Relaxed crystal structures

Ca3SnH2 (Cmcm), relaxed in r2SCAN:
{"group": "Cmcm", "cell": {"a": 8.855, "b": 11.367, "c": 5.231}, "sites": [["Sn", "4c", 0, 0.3067, 0.25], ["Ca", "4c", 0, 0.8907, 0.25], ["Ca", "8g", 0.2972, 0.111, 0.25], ["H", "8e", 0.1516, 0, 0]]}

Ca3SiH2 (Cmcm), relaxed in r2SCAN:
{"group": "Cmcm", "cell": {"a": 8.691, "b": 11.347, "c": 4.932}, "sites": [["Si", "4c", 0, 0.297, 0.25], ["Ca", "4c", 0, 0.8885, 0.25], ["Ca", "8g", 0.3004, 0.1182, 0.25], ["H", "8e", 0.1564, 0, 0]]}

Ca3SiH2 (Pnma), relaxed in r2SCAN:
{"group": "Pnma", "cell": {"a": 11.247, "b": 4.935, "c": 8.743}, "sites": [["Si", "4c", 0.1979, 0.25, 0.5209], ["Ca", "4c", 0.6121, 0.25, 0.4944], ["Ca", "4c", 0.3601, 0.25, 0.2275], ["Ca", "4c", 0.4099, 0.25, 0.8303], ["H", "8d", 0.4954, 0.0007, 0.3442]]}

Sr3SiH2 (Pnma), relaxed in r2SCAN:
{"group": "Pnma", "cell": {"a": 12.156, "b": 5.211, "c": 9.488}, "sites": [["Si", "4c", 0.1973, 0.25, 0.5223], ["Sr", "4c", 0.613, 0.25, 0.4918], ["Sr", "4c", 0.3513, 0.25, 0.2334], ["Sr", "4c", 0.4176, 0.25, 0.8407], ["H", "8d", 0.4931, 0.001, 0.3432]]}

NaCa2SbH2 (Cmcm), relaxed in r2SCAN:
{"group": "Cmcm", "cell": {"a": 8.828, "b": 11.152, "c": 5.227}, "sites": [["Sb", "4c", 0, 0.3128, 0.25], ["Na", "4c", 0, 0.9061, 0.25], ["Ca", "8g", 0.2911, 0.1141, 0.25], ["H", "8e", 0.1649, 0, 0]]}

NaBa2BiH2 (Pnma), relaxed in r2SCAN:
{"group": "Pnma", "cell": {"a": 12.548, "b": 5.846, "c": 9.914}, "sites": [["Bi", "4c", 0.1842, 0.25, 0.5282], ["Na", "4c", 0.5682, 0.25, 0.4974], ["Ba", "4c", 0.3531, 0.25, 0.242], ["Ba", "4c", 0.4052, 0.25, 0.8182], ["H", "8d", 0.4953, 0.0029, 0.3481]]}

SrCa2SiH2 (Pnma), relaxed in r2SCAN:
{"group": "Pnma", "cell": {"a": 11.586, "b": 5.017, "c": 9.02}, "sites": [["Si", "4c", 0.2075, 0.25, 0.5432], ["Ca", "4c", 0.6071, 0.25, 0.4903], ["Ca", "4c", 0.3481, 0.25, 0.2466], ["Sr", "4c", 0.4122, 0.25, 0.8394], ["H", "8d", 0.4885, 0.0067, 0.3479]]}
